Relaxed structures: amorphous SiO2/HfO2 with an oxide layer of 75% Al and 25% U

Each slab has the added oxide between SiO2 below and HfO2 above. Learned potentials melted, quenched and relaxed it. DFT then relaxed only its middle, for up to 12 steps.

A slab (Al6Hf24O111Si24U2), relaxed in r2SCAN:
167
Lattice="10.5 0 0 0 10.5 0 0 0 29" pbc="T T F"
O 6.931 1.698 5.147
O 6.355 4.455 5.377
O 7.755 9.486 5.371
O 8.863 3.273 5.496
O 6.727 7.056 5.646
O 9.401 7.14 5.734
Si 7.271 3.165 5.791
Si 6.895 0.259 5.949
O 0.881 2.665 5.984
Si 8.002 7.991 6.033
O 5.298 10.439 5.951
O 4.234 6.1 6.061
Si 5.842 5.8 6.192
O 1.516 6.285 6.2
O 3.029 1.208 6.569
Si 10.006 3.238 6.633
O 3.01 3.944 6.591
Si 10.464 6.344 6.74
Si 2.876 5.554 6.785
Si 2.219 2.569 6.903
O 10.113 4.796 7.079
Si 4.367 0.51 7.154
O 7.133 3.147 7.404
O 7.339 0.576 7.507
O 8.03 8.326 7.618
O 6.109 5.636 7.779
O 9.803 2.257 7.952
O 5.075 1.674 8.057
O 4.183 9.731 8.117
O 10.271 7.116 8.164
Si 6.678 1.872 8.274
O 2.779 5.827 8.385
O 1.797 2.549 8.483
Si 8.895 7.682 8.822
Si 0.359 2.182 9.161
Si 6.304 6.345 9.207
O 5.344 7.645 9.194
Si 4.172 8.74 9.381
O 7.881 6.655 9.515
O 2.699 8.061 9.614
O 0.17 0.707 9.778
O 7.109 1.96 9.835
Si 2.384 6.462 9.813
O 9.403 8.811 9.871
O 0.049 3.31 10.247
O 0.949 5.863 10.345
O 5.948 5.333 10.393
O 4.587 9.636 10.644
Si 9.86 10.121 10.679
O 3.387 6.017 10.988
Si 0.635 4.479 11.197
O 8.494 0.252 11.32
Si 7.355 1.439 11.376
O 2.065 3.949 11.801
O 0.512 9.72 11.789
O 5.866 0.968 11.939
Si 5.877 5.577 11.993
Si 4.588 10.438 12.011
O 3.013 0.427 12.261
O 10.044 4.649 12.347
Si 3.217 4.999 12.251
O 5.503 7.137 12.336
O 8.036 2.536 12.378
O 4.747 4.503 12.501
O 7.248 5.328 12.735
Si 1.502 0.036 12.771
Al 8.466 4.19 12.864
O 0.707 1.337 13.29
O 4.8 9.493 13.31
O 2.762 5.751 13.572
Si 5.599 8.097 13.641
O 7.115 8.496 14.017
O 10.134 8.025 14.141
O 1.767 9.643 14.188
O 3.254 2.289 14.333
Hf 9.789 2.072 14.449
O 8.789 3.852 14.631
O 4.853 7.411 14.883
Al 3.478 6.416 14.962
Si 0.919 8.454 14.987
O 8.483 0.749 15.076
Hf 8.511 8.23 15.315
O 5.698 0.872 15.396
U 3.36 0.987 15.509
O 1.923 7.265 15.493
O 8.254 6.437 15.845
O 0.223 2.418 16.059
Al 9.005 4.915 16.06
O 3.389 5.367 16.393
O 0.153 8.999 16.358
O 0.204 5.028 16.506
O 3.465 9.918 16.507
U 7.119 0.908 16.656
O 3.873 2.387 16.846
Al 1.711 5.835 16.762
O 7.64 9.356 16.891
O 8.618 4.117 17.644
O 8.77 1.447 17.762
O 6.232 2.515 17.932
Hf 0.289 3.293 17.913
O 5.488 0.114 17.989
O 1.687 1.775 18.033
Hf 3.982 3.997 18.037
O 5.728 4.978 18.132
O 1.624 7.029 18.078
O 1.959 4.443 18.208
O 8.944 7.762 18.345
O 5.716 7.934 18.255
Hf 0.343 8.643 18.361
Hf 4.074 9.219 18.542
Al 7.345 8.704 18.613
O 2.087 9.563 18.619
Al 7.152 3.913 18.651
O 7.415 10.3 19.523
Hf 5.522 1.378 19.607
O 0.001 5.017 19.613
Hf 5.526 6.441 19.638
O 10.441 10.253 19.582
Hf 1.802 0.806 19.656
Hf 8.921 1.069 19.745
O 3.745 5.394 19.68
O 4.081 2.76 19.839
Hf 1.797 5.969 19.775
Hf 8.986 6.314 19.776
O 3.859 0.174 19.919
O 7.349 5.203 19.897
O 0.159 2.355 19.991
O 7.351 2.545 20.109
O 3.908 7.889 20.112
O 0.332 7.569 20.186
O 7.279 7.732 20.193
O 2.046 1.376 21.78
O 5.548 1.377 21.78
O 9.044 1.37 21.777
O 2.04 6.625 21.778
O 5.546 6.627 21.775
O 9.049 6.62 21.776
O 2.046 3.901 21.969
O 5.545 3.903 21.966
O 9.045 3.896 21.972
O 9.047 9.148 21.969
O 2.046 9.151 21.97
O 5.545 9.153 21.967
Hf 0.296 2.783 22.261
Hf 3.795 2.786 22.261
Hf 7.294 2.783 22.262
Hf 0.295 8.031 22.262
Hf 3.794 8.037 22.259
Hf 7.295 8.034 22.257
Hf 2.046 0.118 23.362
Hf 5.546 0.119 23.36
Hf 9.046 0.117 23.36
Hf 2.045 5.369 23.36
Hf 5.546 5.37 23.357
Hf 9.046 5.368 23.36
O 0.293 1.408 23.732
O 3.796 1.411 23.732
O 7.296 1.41 23.736
O 0.293 6.659 23.737
O 3.794 6.661 23.728
O 7.295 6.662 23.728
O 0.297 4.218 23.787
O 3.796 4.22 23.787
O 7.293 4.22 23.787
O 0.296 9.467 23.788
O 3.797 9.469 23.788
O 7.295 9.469 23.784

A slab (Al6Hf24O111Si24U2), relaxed in r2SCAN:
167
Lattice="10.5 0 0 0 10.5 0 0 0 29" pbc="T T F"
O 0.493 5.216 5.09
O 2.573 7.153 5.278
O 10.473 7.84 5.533
O 10.097 2.412 5.694
Si 1.056 6.641 5.716
O 5.292 7.533 5.798
O 3.752 9.564 5.83
O 7.954 8.522 5.943
Si 0.107 3.94 6.082
Si 3.743 7.962 6.13
O 7.368 5.939 6.158
O 5.491 1.182 6.297
Si 6.806 7.455 6.414
O 10.063 10.273 6.42
Si 9.496 8.738 6.486
O 2.925 1.389 6.569
Si 4.159 0.345 6.722
O 8.011 1.134 6.83
Si 9.605 1.288 6.802
O 1.523 3.655 6.786
O 6.892 3.44 6.951
O 9.396 4.462 7.02
Si 6.64 1.864 7.228
Si 7.82 4.749 7.183
O 1.114 6.364 7.308
Si 2.595 2.684 7.46
O 3.295 7.754 7.695
O 3.906 3.559 7.779
O 6.683 7.696 8.025
O 9.544 8.254 8.047
O 5.128 5.672 8.247
O 10.08 1.79 8.296
O 4.412 10.347 8.259
Si 2.109 6.927 8.44
O 7.615 5.301 8.702
O 6.284 1.548 8.793
O 2.072 2.208 8.896
Si 4.027 4.717 8.9
Si 6.416 6.373 8.91
O 2.733 5.649 9.213
Si 10.463 8.816 9.306
O 0.693 10.277 9.319
Si 5.6 0.211 9.376
Si 0.696 1.436 9.402
O 1.221 7.788 9.491
O 6.949 9.817 9.671
O 4.329 3.937 10.265
O 6.225 6.585 10.492
O 9.332 8.728 10.457
O 0.271 2.01 10.802
O 4.944 0.376 10.865
Si 7.963 9.471 10.9
O 8.451 0.219 11.828
Si 4.262 3.905 11.857
O 7.131 8.54 11.894
Si 6.114 7.289 11.959
O 4.567 7.675 12.148
Al 10.118 2.83 12.174
O 8.407 3.383 12.236
O 5.807 4.095 12.275
O 3.826 2.397 12.416
O 0.469 4.283 12.526
O 3.308 4.998 12.517
U 4.705 0.631 12.932
Si 7.02 3.305 12.949
Al 1.682 5.328 12.958
O 1.62 7.201 13.05
O 10.385 9.353 13.076
Si 9.381 0.172 13.188
O 6.683 6.483 13.246
Al 3.296 8.041 13.226
O 3.19 9.835 13.166
O 9.534 6.766 13.307
O 10.139 1.551 13.395
O 6.417 1.85 13.394
Si 0.158 7.865 13.614
O 5.799 9.747 13.803
Al 8.137 6.007 14.009
O 7.244 4.237 14.406
O 8.401 10.421 14.476
O 1.778 4.819 14.804
O 3.681 7.515 14.859
O 2.553 1.789 15.076
O 0.334 7.987 15.25
O 4.675 3.799 15.267
O 4.994 0.911 15.502
Hf 6.766 10.285 15.503
Si 6.174 4.241 15.674
O 8.509 6.228 15.741
U 2.664 3.66 15.984
Si 3.538 0.989 16.152
O 5.952 5.707 16.412
Hf 4.522 7.241 16.49
O 5.766 8.818 16.512
Hf 9.501 7.603 16.596
O 8.283 9.116 16.747
O 2.987 10.119 16.75
O 6.943 3.439 16.865
O 3.167 5.424 17.04
O 3.484 2.272 17.252
O 6.748 0.513 17.756
O 0.92 4.231 18.116
O 0.599 0.206 18.161
O 0.556 7.527 18.16
O 5.799 7.281 18.322
O 3.221 7.652 18.323
Hf 6.818 5.456 18.43
Hf 7.033 9.028 18.377
Hf 2.106 9.477 18.39
Hf 6.968 2.327 18.591
Hf 1.923 5.909 18.595
O 8.366 7.095 18.574
O 5.528 3.947 18.912
O 8.307 4.38 19.144
O 8.875 1.993 19.162
O 8.722 9.412 19.634
O 3.499 10.094 19.593
Hf 10.142 3.784 19.653
Hf 10.064 0.501 19.753
O 3.37 5.541 19.946
Hf 4.66 7.437 19.924
Hf 9.84 7.68 19.862
O 5.978 1.766 20.249
O 3.403 2.458 20.192
Al 4.25 3.95 20.155
O 0.451 5.773 20.207
O 5.965 9.007 20.228
Al 4.293 1.002 20.271
O 6.04 5.953 20.346
O 0.782 9.137 20.283
O 0.617 2.184 20.354
O 4.763 0.466 21.945
O 10.014 0.463 21.941
O 4.763 3.97 21.947
O 10.015 3.964 21.937
O 4.763 7.466 21.948
O 10.012 7.464 21.938
O 2.043 0.463 22.145
O 7.293 0.462 22.131
O 2.045 3.961 22.141
O 7.294 3.962 22.133
O 2.044 7.464 22.143
O 7.29 7.46 22.139
Hf 0.931 2.212 22.427
Hf 6.178 2.212 22.423
Hf 0.931 5.712 22.423
Hf 6.176 5.71 22.43
Hf 0.93 9.212 22.426
Hf 6.178 9.212 22.425
Hf 3.517 0.462 23.533
Hf 8.764 0.46 23.523
Hf 3.516 3.962 23.534
Hf 8.766 3.96 23.522
Hf 3.516 7.463 23.535
Hf 8.767 7.459 23.524
O 4.813 2.216 23.899
O 7.62 2.21 23.946
O 10.062 2.215 23.897
O 4.813 5.713 23.909
O 10.062 5.71 23.894
O 4.815 9.215 23.904
O 7.622 9.213 23.947
O 10.063 9.209 23.897
O 2.371 2.213 23.958
O 2.37 5.713 23.954
O 7.621 5.708 23.952
O 2.372 9.213 23.957

A slab (Al6Hf24O111Si24U2), relaxed in r2SCAN:
167
Lattice="10.5 0 0 0 10.5 0 0 0 29" pbc="T T F"
O 1.396 0.926 5.294
O 4.021 1.155 5.335
O 2.792 8.955 5.341
O 6.609 2.054 5.489
O 0.823 3.657 5.599
O 9.337 1.757 5.741
Si 2.76 0.124 5.754
O 4.261 6.503 5.791
O 4.731 3.863 5.864
Si 0.438 2.083 5.984
Si 5.057 2.26 6.022
O 1.676 6.366 6.188
Si 2.963 7.455 6.171
O 9.622 5.495 6.4
Si 7.914 2.068 6.494
Si 0.707 5.04 6.538
Si 5.08 5.308 6.589
O 6.716 5.609 6.602
O 8.079 3.522 7.198
Si 8.201 5.135 7.171
O 2.84 0.066 7.373
O 0.707 1.94 7.566
O 5.08 1.998 7.635
O 3.342 8.028 7.648
O 7.493 1.018 7.685
O 5.368 9.921 7.948
O 1.086 4.467 8.05
O 4.499 5.243 8.118
Si 3.788 9.513 8.142
Si 6.01 0.874 8.364
O 8.447 5.785 8.628
Si 0.792 3.009 8.769
O 8.29 8.235 9.42
O 9.891 2.695 9.613
Si 5.08 5.386 9.638
O 6.241 6.504 9.72
O 3.614 9.684 9.694
Si 7.844 6.724 9.784
O 5.911 1.28 9.916
O 8.706 0.319 9.961
O 1.793 3.011 10.046
O 5.651 3.955 10.165
Si 9.043 1.744 10.597
O 3.89 5.924 10.574
Si 8.331 9.353 10.604
Si 6.155 2.578 10.856
O 2.149 7.97 10.972
O 7.771 2.6 11.094
Si 2.894 9.453 11.088
O 6.878 9.357 11.246
O 1.704 0.008 11.255
O 1.509 5.363 11.27
O 8.426 6.378 11.265
Si 2.637 6.503 11.399
Si 1.638 3.762 11.491
O 9.545 9.035 11.616
O 9.849 1.217 12.068
Al 0.314 10.044 12.127
O 4.042 9.48 12.215
O 5.402 2.356 12.273
O 2.901 3.248 12.307
Al 5.694 8.869 12.38
O 0.343 3.473 12.451
O 5.576 7.156 12.692
Si 8.563 6.495 12.87
O 3.047 6.718 12.986
Si 4.257 3.119 13.157
Si 10.152 2.312 13.323
O 4.767 4.644 13.329
O 7.769 5.185 13.46
Si 4.585 6.246 13.539
O 10.048 6.39 13.544
O 7.967 7.82 13.583
O 0.984 9.504 13.678
O 6.217 9.836 13.823
O 8.698 2.732 13.896
Al 2.024 8.262 14.442
O 0.566 1.635 14.456
O 3.929 2.188 14.463
Si 8.073 4.071 14.562
O 3.561 9.068 14.907
Hf 7.751 9.066 15.046
O 4.56 6.506 15.106
U 4.738 0.1 15.179
O 1.788 6.689 15.223
Al 0.619 0.016 15.261
O 6.682 3.827 15.395
Hf 10.315 6.381 15.502
O 9.248 4.567 15.619
O 9.341 10.194 15.559
O 6.151 1.087 15.731
O 2.61 4.413 15.963
O 1.084 8.87 16.005
O 2.478 0.54 16.051
Al 3.259 6.04 16.133
O 8.988 7.716 16.236
O 6.132 8.917 16.22
Hf 2.421 2.618 16.477
O 4.426 2.379 17.17
O 0.536 2.798 17.3
O 7.84 2.547 17.426
U 6.069 3.671 17.372
O 4.572 5.152 17.413
O 0.257 5.594 17.386
O 0.563 0.212 17.516
O 3.269 7.407 17.519
Hf 2.408 9.375 17.506
O 7.632 5.122 17.631
Hf 9.658 9.221 17.64
O 4.414 10.153 17.61
Hf 9.476 3.951 17.756
O 7.749 10.059 17.814
Al 6.06 9.329 17.971
O 0.96 8.36 18.541
O 2.526 2.334 18.684
O 5.972 7.714 18.777
O 9.133 7.692 18.945
Hf 4.226 1.223 19.005
Hf 0.677 1.464 19.043
Hf 4.269 6.367 18.995
Hf 7.805 1.189 19.068
O 5.979 2.453 19.13
Hf 0.584 6.532 19.102
Hf 7.596 6.486 19.116
O 9.45 2.525 19.297
O 2.528 10.409 19.447
O 9.44 5.19 19.538
O 2.421 5.608 19.52
O 5.977 10.436 19.535
O 9.52 10.484 19.54
O 5.915 5.203 19.573
O 0.698 1.155 21.179
O 4.207 1.155 21.181
O 7.697 1.155 21.182
O 0.702 6.406 21.179
O 4.206 6.404 21.18
O 7.7 6.405 21.18
O 0.702 3.875 21.368
O 4.204 3.874 21.37
O 7.706 3.875 21.372
O 0.698 9.126 21.382
O 4.201 9.125 21.379
O 7.696 9.124 21.381
Hf 2.454 4.989 21.657
Hf 5.954 4.992 21.657
Hf 9.453 4.99 21.658
Hf 2.449 10.237 21.663
Hf 5.949 10.242 21.668
Hf 9.446 10.238 21.665
Hf 0.7 2.402 22.762
Hf 4.202 2.403 22.764
Hf 7.702 2.404 22.766
Hf 0.698 7.649 22.768
Hf 4.2 7.65 22.768
Hf 7.696 7.649 22.769
O 2.45 1.103 23.135
O 5.95 1.107 23.145
O 9.447 1.104 23.138
O 2.449 6.35 23.135
O 5.951 6.352 23.139
O 9.45 6.352 23.137
O 2.451 3.545 23.182
O 5.952 3.55 23.183
O 9.454 3.547 23.188
O 2.449 8.793 23.191
O 5.947 8.796 23.197
O 9.446 8.793 23.193

A slab (Al6Hf24O111Si24U2), relaxed in r2SCAN:
167
Lattice="10.5 0 0 0 10.5 0 0 0 29" pbc="T T F"
O 1.267 0.123 5.206
O 0.49 7.967 5.31
O 6.557 0.323 5.4
O 2.345 2.781 5.378
O 9.202 10.196 5.447
O 3.813 0.568 5.518
O 9.549 5.747 5.698
Si 2.338 1.19 5.835
O 5.148 8.707 5.807
Si 0.176 9.542 5.778
O 1.743 5.409 5.863
O 7.135 4.186 6.024
O 4.388 4.452 6.091
Si 0.481 6.482 6.096
O 7.004 6.656 6.119
Si 5.132 10.328 6.063
Si 2.765 4.144 6.233
Si 7.849 10.387 6.331
Si 8.097 5.47 6.399
Si 6.256 7.944 6.738
Si 5.749 4.013 6.914
O 7.51 8.94 7.002
O 1.971 1.234 7.419
O 0.181 9.492 7.392
O 5.652 2.505 7.468
O 7.8 0.941 7.592
O 5.297 0.058 7.689
O 0.517 6.892 7.67
O 2.685 3.723 7.803
O 8.501 5.274 7.974
O 5.387 7.601 8.068
Si 6.307 1.23 8.24
O 5.978 4.854 8.305
Si 2.272 2.344 8.548
Si 0.326 8.301 8.46
Si 7.318 5.109 9.141
O 1.768 8.524 9.298
O 9.486 8.25 9.393
O 3.544 2.106 9.506
O 0.997 2.479 9.524
Si 5.785 7.634 9.627
O 6.033 1.272 9.818
O 6.812 8.896 9.851
O 6.822 6.403 10.012
O 7.665 3.842 10.085
O 3.845 10.188 10.157
O 4.306 7.692 10.336
Si 3.042 8.792 10.348
Si 4.49 1.155 10.404
Si 8.345 8.88 10.376
O 8.867 10.369 10.91
Si 0.784 2.402 11.127
O 9.758 2.83 11.353
Si 8.282 3.453 11.533
O 1.286 1.051 11.798
O 2.387 8.822 11.808
O 4.559 1.66 11.914
O 1.69 3.593 11.871
O 8.35 8.291 11.926
O 8.365 4.928 12.27
Si 8.992 9.736 12.438
O 7.512 2.498 12.571
Al 1.469 10.042 12.607
O 0.28 5.694 12.808
O 10.422 9.463 13.043
U 2.164 5.095 13.136
O 3.847 4.173 13.339
Al 4.481 2.478 13.402
Si 9.391 5.112 13.477
O 8.165 0.029 13.607
O 2.761 6.866 13.729
O 9.52 3.593 14.161
O 2.17 9.935 14.316
O 5.823 3.033 14.48
O 3.668 1.54 14.551
Hf 7.793 2.3 14.55
O 9.052 6.108 14.672
Al 2.435 8.218 14.83
O 6.011 5.782 14.987
O 1.144 1.859 15.138
Al 7.907 9.74 15.146
Si 2.402 0.871 15.218
O 1.273 4.719 15.155
O 7.146 8.273 15.442
O 0.873 7.639 15.525
Al 0.115 3.196 15.587
Si 5.786 4.296 15.558
O 7.174 0.732 15.782
Hf 7.579 6.507 15.94
O 7.364 3.974 16.06
O 9.233 2.033 16.167
O 3.484 8.048 16.166
O 9.425 9.601 16.182
Al 0.484 5.855 16.357
O 4.513 4.354 16.54
Si 10.418 8.4 16.639
O 2.682 0.369 16.728
O 10.021 4.4 16.861
O 9.649 7.028 17.086
U 8.313 0.792 17.705
O 1.707 5.986 17.816
O 1.017 8.829 17.806
O 7.267 5.82 17.932
Hf 3.069 7.818 17.991
O 6.891 9.919 17.989
O 7.063 2.494 18.09
Hf 8.421 4.061 18.132
O 4.401 2.442 18.203
O 1.952 2.792 18.165
Hf 3.463 4.314 18.234
Hf 3.178 0.93 18.535
O 4.351 6.396 18.553
O 9.504 2.278 18.737
O 4.045 9.413 18.725
O 9.46 10.229 18.941
O 9.941 4.575 19.522
Hf 6.066 5.979 19.581
Hf 5.813 2.515 19.707
Hf 0.679 2.834 19.658
Hf 0.648 6.135 19.692
Hf 5.857 9.726 19.701
O 4.762 4.308 19.787
Hf 0.441 9.265 19.77
O 1.636 0.805 19.966
O 9.906 7.649 19.977
O 4.613 0.878 20.095
O 7.284 4.276 20.062
O 1.978 4.449 20.139
O 2.027 7.809 20.056
O 6.654 7.854 20.086
O 7.166 0.833 20.156
O 0.793 2.583 21.786
O 6.039 2.588 21.791
O 0.785 6.087 21.79
O 6.037 6.082 21.776
O 0.786 9.577 21.791
O 6.04 9.578 21.785
O 3.317 2.581 21.985
O 8.566 2.585 21.979
O 3.311 6.082 21.978
O 8.564 6.085 21.988
O 3.314 9.58 21.979
O 8.565 9.586 21.992
Hf 2.202 0.831 22.271
Hf 7.453 0.835 22.275
Hf 2.201 4.332 22.269
Hf 7.45 4.335 22.27
Hf 2.196 7.832 22.273
Hf 7.452 7.834 22.27
Hf 4.785 2.582 23.374
Hf 10.037 2.584 23.368
Hf 4.787 6.081 23.361
Hf 10.035 6.084 23.377
Hf 4.786 9.579 23.367
Hf 10.037 9.583 23.378
O 0.83 0.834 23.741
O 6.079 0.831 23.742
O 0.83 4.335 23.741
O 6.08 4.339 23.742
O 6.079 7.828 23.737
O 3.639 0.83 23.798
O 8.89 0.84 23.803
O 3.639 4.333 23.795
O 8.888 4.332 23.798
O 0.829 7.834 23.751
O 3.639 7.832 23.794
O 8.887 7.835 23.803

A slab (Al6Hf24O111Si24U2), relaxed in r2SCAN:
167
Lattice="10.5 0 0 0 10.5 0 0 0 29" pbc="T T F"
O 7.506 3.908 5.19
O 5.923 6.235 5.38
O 10.264 2.8 5.468
Si 8.931 3.667 5.976
O 4.933 3.802 6.024
Si 6.281 4.722 5.952
O 3.517 6.931 6.009
O 5.306 8.948 6.022
O 1.143 0.468 6.098
O 2.437 2.69 6.104
Si 5.055 7.336 6.246
O 4.754 1.205 6.316
O 9.44 5.187 6.286
Si 0.943 2.064 6.383
O 1.452 8.335 6.504
Si 3.985 2.627 6.653
O 1.377 5.684 6.829
Si 2.263 7.018 7.012
Si 4.836 10.209 6.981
Si 1.723 9.815 7.083
O 8.547 2.899 7.359
O 6.855 5.044 7.441
O 3.308 9.922 7.408
Si 10.419 5.594 7.508
O 5.298 7.05 7.833
O 0.447 2.175 7.953
O 3.798 2.827 8.257
O 10.167 6.987 8.284
O 5.816 10.239 8.286
Si 6.586 6.3 8.425
Si 9.658 3 8.538
O 7.691 7.498 8.49
O 1.031 9.946 8.505
O 2.628 7.058 8.593
O 10.247 4.505 8.69
Si 9.053 7.539 9.321
Si 5.866 0.536 9.742
O 6.762 1.889 9.739
Si 3.785 2.656 9.841
O 9.471 9.005 9.777
O 9.255 2.244 9.883
O 6.359 5.974 10.006
Si 0.512 9.497 9.966
Si 2.134 6.84 10.113
O 4.392 1.177 10.172
O 2.22 2.851 10.198
O 1.311 5.448 10.397
O 1.358 8.182 10.534
O 4.532 3.95 10.587
O 8.879 6.561 10.601
Si 7.883 2.529 10.732
O 7.859 4.134 10.757
O 6.498 10.042 10.854
O 0.534 0.141 11.043
Si 7.601 5.671 11.032
Si 1.474 3.98 11.095
O 3.457 6.546 11.067
Si 3.969 5.06 11.63
O 0.321 3.206 11.849
Al 0.384 1.447 12.136
O 7.883 2.018 12.213
O 2.631 4.316 12.254
O 5.385 8.345 12.414
Si 6.425 9.542 12.409
O 7.321 5.995 12.598
O 1.996 1.272 12.895
O 4.744 5.662 12.898
O 7.825 8.98 13.062
Al 4.152 7.462 13.151
O 5.918 0.298 13.307
O 2.727 8.511 13.424
O 9.81 1.195 13.516
O 4.343 2.556 13.54
Al 2.385 10.23 13.629
Al 8.493 2.508 13.816
O 7.031 3.705 13.999
O 9.568 3.967 14.097
Si 5.021 1.252 14.225
Hf 2.461 3.02 14.161
O 9.472 7.035 14.182
U 6.505 5.491 14.423
Si 8.415 8.27 14.407
O 1.613 4.811 14.565
O 3.708 0.336 14.72
O 4.329 7.242 14.903
O 1.391 9.887 15.079
O 1.139 1.984 15.269
U 10.299 5.342 15.289
O 7.21 7.571 15.339
Hf 10.035 0.555 15.419
O 9.065 9.339 15.406
O 5.811 1.752 15.536
O 8.472 1.875 15.592
O 5.167 4.728 15.593
Hf 2.703 8.098 15.627
O 8.134 5.281 15.94
O 3.342 2.751 16.082
O 1.132 7.015 16.164
Al 5.043 3.117 16.303
Hf 2.371 0.878 16.447
O 0.225 4.355 16.999
Al 7.515 2.027 17.102
O 3.027 9.452 17.08
O 0.339 0.609 17.347
Hf 7.815 6.942 17.329
O 6.322 3.328 17.526
O 6.769 0.607 17.741
O 3.284 6.648 17.668
O 6.011 6.125 17.871
O 9.665 6.431 17.947
O 3.052 1.202 18.256
O 8.858 2.55 18.291
Hf 1.265 6.768 18.287
O 7.501 8.458 18.379
Si 4.638 6.819 18.568
Hf 9.877 4.359 18.869
O 4.774 8.373 18.96
Hf 3.041 9.706 19.141
Hf 10.063 1.125 19.203
O 1.571 8.354 19.227
Hf 6.549 9.96 19.221
Hf 6.111 4.36 19.268
O 0.718 2.869 19.381
O 4.483 3.243 19.531
O 8.048 4.924 19.642
Hf 2.707 2.489 19.698
O 1.029 5.377 19.659
O 4.68 5.745 19.799
O 4.68 0.162 19.914
O 8.349 0.201 19.86
O 1.391 0.413 19.899
O 2.929 1.655 21.485
O 6.43 1.659 21.485
O 9.93 1.654 21.486
O 2.928 6.902 21.469
O 6.426 6.906 21.468
O 9.932 6.903 21.472
O 2.929 4.373 21.67
O 6.431 4.378 21.672
O 9.933 4.373 21.668
O 2.928 9.628 21.676
O 6.43 9.631 21.68
O 9.928 9.627 21.676
Hf 8.183 5.489 21.948
Hf 1.179 0.242 21.968
Hf 4.679 0.242 21.967
Hf 8.18 0.243 21.969
Hf 1.181 5.49 21.951
Hf 4.679 5.489 21.95
Hf 2.93 2.905 23.067
Hf 6.431 2.907 23.067
Hf 9.932 2.907 23.067
Hf 2.928 8.148 23.058
Hf 6.428 8.149 23.058
Hf 9.929 8.151 23.059
O 1.183 1.608 23.444
O 4.68 1.607 23.443
O 8.181 1.61 23.444
O 1.182 6.853 23.428
O 4.678 6.852 23.426
O 8.178 6.855 23.422
O 1.179 4.052 23.485
O 4.679 4.05 23.483
O 8.183 4.052 23.482
O 1.177 9.295 23.489
O 4.677 9.293 23.487
O 8.18 9.295 23.491
